Relaxed surfaces of PtAsS2Na (P21)

Miller indices refer to the conventional cell with roughly a = 5.8 Å, b = 5.7 Å, c = 6.5 Å, beta = 96.5°. A slab's termination, or an adsorbate's site, needn't be the most stable one. Unless it was free, the lattice is the bulk crystal's, which may come from another functional.

A (001) slab (4 As, 4 Na, 4 Pt and 8 S atoms), relaxed in r2SCAN+rVV10:
20
Lattice="5.7223 0 0 0 5.8062 0 0 0 27.7593" pbc="T T F"
Na 0.385 1.39 7.846
S 3.215 1.785 7.932
S 5.011 5.037 10.028
As 3.509 2.16 10.059
Pt 2.83 4.373 10.623
Pt 5.686 1.376 10.663
S 2.148 0.711 11.22
As 0.656 3.604 11.195
S 0.283 3.947 13.32
Na 3.162 4.013 13.801
Na 0.301 1.052 13.958
S 3.144 1.119 14.44
S 5.009 4.355 16.54
As 3.517 1.462 16.564
Pt 5.691 0.692 17.137
Pt 2.825 3.689 17.096
S 2.15 0.028 17.731
As 0.648 2.906 17.701
S 0.354 3.28 19.827
Na 3.246 3.675 19.913

A (001) slab (4 As, 4 Na, 4 Pt and 8 S atoms), relaxed in r2SCAN+rVV10 with the first 10 atoms held:
20
Lattice="5.7223 0 0 0 5.8062 0 0 0 25.6666" pbc="T T F"
S 0.308 3.945 10.673
Na 0.32 1.049 11.23
Na 3.181 4.017 11.229
S 3.169 1.12 11.786
As 3.532 1.446 13.917
S 5.019 4.328 13.88
Pt 5.711 0.661 14.456
Pt 2.85 3.663 14.474
As 0.671 2.878 15.013
S 2.157 5.803 15.049
S 5.055 5.053 7.417
As 3.572 2.207 7.499
Pt 0.016 1.397 8.002
Pt 2.89 4.397 8.045
S 2.187 0.725 8.462
As 0.693 3.618 8.54
S 0.264 3.233 17.143
S 2.994 0.415 17.27
Na 0.117 0.339 17.435
Na 3.127 3.291 17.406

A (001) slab (6 As, 6 Na, 6 Pt and 12 S atoms), relaxed in r2SCAN+rVV10 with the first 14 atoms held:
30
Lattice="5.7223 0 0 0 5.8062 0 0 0 34.2296" pbc="T T F"
S 0.308 3.945 13.323
Na 0.32 1.049 13.88
Na 3.181 4.017 13.879
S 3.169 1.12 14.436
S 5.019 4.328 16.53
As 3.532 1.446 16.567
Pt 5.711 0.661 17.105
Pt 2.85 3.663 17.124
As 0.671 2.878 17.663
S 2.157 5.803 17.699
S 0.308 3.204 19.793
Na 3.181 3.276 20.349
Na 0.32 0.308 20.351
S 3.169 0.379 20.907
Na 0.402 1.389 7.843
S 3.233 1.786 7.933
S 5.028 5.039 10.031
As 3.526 2.163 10.059
Pt 2.848 4.375 10.625
Pt 5.703 1.379 10.662
S 2.165 0.713 11.219
As 0.675 3.606 11.197
As 3.536 0.718 23.033
S 5.026 3.612 23.011
Pt 2.842 2.945 23.568
Pt 5.709 5.755 23.604
As 0.665 2.161 24.171
S 2.166 5.091 24.198
S 0.372 2.538 26.297
Na 3.263 2.935 26.387
